Relaxed structures from a DFT study of the Σ7 (0001) twist grain boundary in hcp Re

They can include metastable forms and reference structures, such as a clean host or a free molecule. Learned potentials proposed many of the starting structures, and made any amorphous part.

One form of the boundary (Re84), relaxed in r2SCAN:
84
Lattice="6.32 3.6488 -0.0031 -6.32 3.6488 -0.0035 -3.4805 -1.0772 26.8975" pbc="T T T"
Re 1.051 1.822 1.088
Re -1.653 2.347 1.075
Re -4.364 2.868 1.12
Re 5.567 3.393 1.112
Re 2.865 3.913 1.1
Re 0.149 4.428 1.118
Re -2.556 4.949 1.1
Re 2.561 2.335 3.344
Re 1.627 4.943 3.337
Re -1.982 0.78 3.375
Re -0.13 2.84 3.374
Re -2.845 3.411 3.37
Re -5.552 3.89 3.362
Re -1.048 5.509 3.354
Re -4.295 2.722 5.51
Re 0.003 4.446 5.516
Re -0.681 -0.124 5.559
Re 1.119 1.803 5.606
Re -1.641 2.356 5.572
Re 2.813 3.864 5.56
Re -2.562 4.993 5.609
Re -2.786 1.322 7.823
Re -0.157 1.772 7.874
Re 2.621 2.334 7.877
Re -4.673 3.497 7.913
Re -1.846 3.847 7.871
Re 0.964 4.411 7.901
Re -1.053 6.343 7.949
Re -4.306 1.823 10.08
Re -1.601 2.314 10.104
Re 1.101 2.815 10.074
Re 3.816 3.389 10.074
Re -6.119 3.861 10.102
Re -3.367 4.404 10.081
Re -0.651 4.909 10.11
Re -0.078 1.797 12.349
Re -7.31 2.842 12.33
Re -4.599 3.358 12.326
Re -1.894 3.883 12.344
Re 0.823 4.397 12.337
Re -2.797 1.274 12.368
Re 2.625 2.318 12.371
Re -6.105 3.879 14.525
Re -3.401 4.399 14.548
Re -0.683 4.923 14.529
Re -4.303 1.799 14.559
Re -1.586 2.313 14.553
Re 1.119 2.838 14.571
Re 3.831 3.355 14.567
Re -2.829 1.288 16.787
Re -0.113 1.792 16.815
Re 2.639 2.336 16.795
Re -7.296 2.807 16.822
Re -4.581 3.382 16.822
Re -1.878 3.882 16.792
Re 0.826 4.374 16.817
Re -2.426 -0.147 18.947
Re -4.444 1.786 18.996
Re -1.634 2.349 19.026
Re 1.193 2.699 18.984
Re -6.101 3.863 19.019
Re -3.323 4.424 19.023
Re -0.694 4.875 19.073
Re -0.918 1.204 21.288
Re -6.293 2.333 21.336
Re -1.838 3.841 21.325
Re -4.599 4.393 21.291
Re -2.799 6.321 21.338
Re -3.483 1.75 21.381
Re 0.815 3.474 21.387
Re -2.432 0.687 23.543
Re 2.072 2.307 23.535
Re -0.635 2.785 23.526
Re -3.349 3.356 23.523
Re -1.498 5.417 23.522
Re -5.106 1.253 23.56
Re -6.04 3.861 23.553
Re -0.924 1.248 25.797
Re -3.629 1.768 25.779
Re -6.345 2.283 25.796
Re -9.046 2.804 25.785
Re 0.884 3.328 25.776
Re -1.826 3.849 25.822
Re -4.531 4.374 25.809

One form of the boundary (Re84), relaxed in r2SCAN:
84
Lattice="6.32 3.6488 0.002 -6.32 3.6488 0.0005 -0.1896 1.9842 26.8958" pbc="T T T"
Re 0.142 0.776 1.109
Re 1.963 2.865 1.123
Re -0.753 3.384 1.1
Re -3.458 3.91 1.1
Re 3.758 4.952 1.1
Re 1.047 5.478 1.104
Re -1.652 6.006 1.084
Re 1.666 1.281 3.343
Re 0.77 3.921 3.343
Re -1.975 4.451 3.33
Re -1.045 1.857 3.365
Re 3.455 3.385 3.377
Re 2.588 5.967 3.351
Re -0.163 6.495 3.384
Re 0.095 0.752 5.524
Re 1.814 2.776 5.51
Re -0.762 3.539 5.513
Re -3.417 3.879 5.541
Re 3.837 4.906 5.642
Re 1.188 5.544 5.556
Re -1.729 6.005 5.662
Re -0.396 2.469 7.823
Re -4.878 4.198 7.784
Re 2.469 3.161 7.94
Re 5.08 3.627 7.924
Re -2.196 4.588 7.903
Re 0.381 5.081 7.872
Re 3.082 5.772 7.936
Re 1.117 2.046 10.066
Re -3.407 3.629 10.123
Re -0.689 4.09 10.093
Re 1.989 4.633 10.109
Re 4.691 5.172 10.09
Re -2.486 6.191 10.102
Re 0.236 6.729 10.062
Re -0.391 2.561 12.332
Re 2.308 3.072 12.331
Re 0.508 5.178 12.347
Re 3.223 5.684 12.342
Re -1.29 7.253 12.34
Re -4.916 4.131 12.36
Re -2.196 4.645 12.355
Re -0.694 4.113 14.548
Re 2.01 4.646 14.54
Re 4.729 5.16 14.535
Re 1.103 2.038 14.555
Re -3.409 3.608 14.553
Re -2.495 6.219 14.564
Re 0.204 6.73 14.563
Re -0.422 2.562 16.833
Re 2.299 3.101 16.793
Re -4.877 4.119 16.805
Re -2.176 4.658 16.786
Re 0.503 5.202 16.802
Re 3.221 5.663 16.772
Re -1.303 7.246 16.829
Re -3.269 3.519 18.959
Re -0.567 4.21 19.023
Re 2.009 4.703 18.993
Re -5.266 5.664 18.972
Re -2.656 6.131 18.956
Re 4.692 5.093 19.111
Re 0.209 6.822 19.072
Re 1.543 3.287 21.233
Re -1.375 3.748 21.34
Re -4.024 4.385 21.254
Re 3.23 5.412 21.354
Re 0.575 5.752 21.382
Re -2 6.515 21.385
Re -0.281 8.54 21.371
Re -0.024 2.796 23.511
Re -2.775 3.325 23.544
Re -3.641 5.906 23.518
Re 0.858 7.434 23.53
Re 1.788 4.84 23.565
Re -0.956 5.371 23.552
Re -1.852 8.01 23.552
Re 1.466 3.285 25.811
Re -1.233 3.813 25.791
Re -3.944 4.339 25.795
Re 3.271 5.381 25.795
Re 0.566 5.907 25.796
Re -2.15 6.427 25.772
Re -0.329 8.515 25.786

One form of the boundary (Re98), relaxed in r2SCAN:
98
Lattice="6.32 3.6488 -0.0001 -6.32 3.6488 0.0017 -2.4696 -1.8634 31.3711" pbc="T T T"
Re 0.304 1.559 1.103
Re -2.406 2.084 1.111
Re 4.812 3.126 1.112
Re 2.106 3.651 1.108
Re -0.603 4.17 1.113
Re -3.315 4.69 1.11
Re 1.207 6.257 1.108
Re -1.193 1.049 3.345
Re 0.6 3.123 3.342
Re -2.108 3.651 3.346
Re -0.3 5.732 3.344
Re 3.307 2.607 3.352
Re -4.817 4.173 3.378
Re 2.402 5.215 3.356
Re 4.835 3.166 5.547
Re 0.298 1.579 5.626
Re -2.442 2.069 5.557
Re -5.142 2.596 5.617
Re 2.122 3.6 5.568
Re -0.586 4.164 5.557
Re -3.273 4.695 5.597
Re -1.059 2.677 7.753
Re -3.659 3.15 7.784
Re 3.612 4.124 7.783
Re 0.998 4.582 7.803
Re -1.679 5.301 7.758
Re -0.009 0.063 7.885
Re 1.825 2.008 7.866
Re -3.12 1.935 10.037
Re -1.437 -0.184 10.136
Re -2.371 4.487 10.074
Re 0.305 5.156 10.126
Re -0.342 2.381 10.16
Re 2.233 3.111 10.169
Re -4.961 3.996 10.158
Re -0.194 0.871 12.338
Re 2.515 1.445 12.323
Re -4.676 2.443 12.307
Re -1.972 2.981 12.303
Re 0.698 3.52 12.341
Re -1.113 5.563 12.34
Re -2.879 0.393 12.36
Re -1.384 -0.147 14.59
Re -3.19 1.947 14.6
Re -0.492 2.459 14.563
Re 2.224 2.975 14.578
Re -4.995 4.018 14.588
Re -2.294 4.544 14.581
Re 0.424 5.068 14.578
Re -2.898 0.373 16.793
Re -0.18 0.897 16.79
Re 2.52 1.423 16.783
Re -4.698 2.466 16.793
Re -1.982 2.982 16.808
Re 0.716 3.494 16.771
Re -1.09 5.588 16.782
Re -1.361 -0.122 19.031
Re -3.172 1.921 19.03
Re -4.989 3.996 19.049
Re -2.28 4.57 19.033
Re 0.405 5.048 19.011
Re -0.502 2.46 19.068
Re 2.202 2.998 19.064
Re -2.779 0.285 21.245
Re 2.487 1.445 21.213
Re -4.707 2.33 21.203
Re -2.132 3.06 21.211
Re -1.037 5.625 21.235
Re -0.103 0.954 21.297
Re 0.646 3.506 21.334
Re -4.3 3.433 23.505
Re -2.465 5.378 23.486
Re -0.795 0.14 23.613
Re -3.472 0.859 23.568
Re -6.086 1.317 23.588
Re 1.184 2.291 23.587
Re -1.415 2.764 23.619
Re -2.772 3.862 25.745
Re 0.799 0.746 25.774
Re -1.888 1.277 25.815
Re -4.596 1.841 25.803
Re -7.309 2.275 25.824
Re 2.668 2.845 25.754
Re -0.033 3.372 25.814
Re -2.174 -0.29 28.027
Re -4.876 0.226 28.015
Re 2.343 1.268 27.994
Re -0.366 1.79 28.025
Re -3.075 2.318 28.029
Re -5.782 2.835 28.02
Re -1.281 4.392 28.026
Re -3.681 -0.816 30.263
Re 0.841 0.751 30.261
Re -1.871 1.271 30.259
Re -4.58 1.79 30.263
Re -7.286 2.315 30.259
Re -0.068 3.357 30.26
Re -2.778 3.882 30.268

The cleaved cell (Re8), relaxed in r2SCAN:
8
Lattice="2.7086 -0.5213 0 -0.9029 2.6063 0 0 0 30.8478" pbc="T T F"
Re 0.308 1.571 7.709
Re 1.512 0.528 9.799
Re 0.308 1.571 12.109
Re 1.512 0.528 14.277
Re 0.308 1.571 16.57
Re 1.512 0.528 18.739
Re 0.308 1.571 21.048
Re 1.512 0.528 23.139
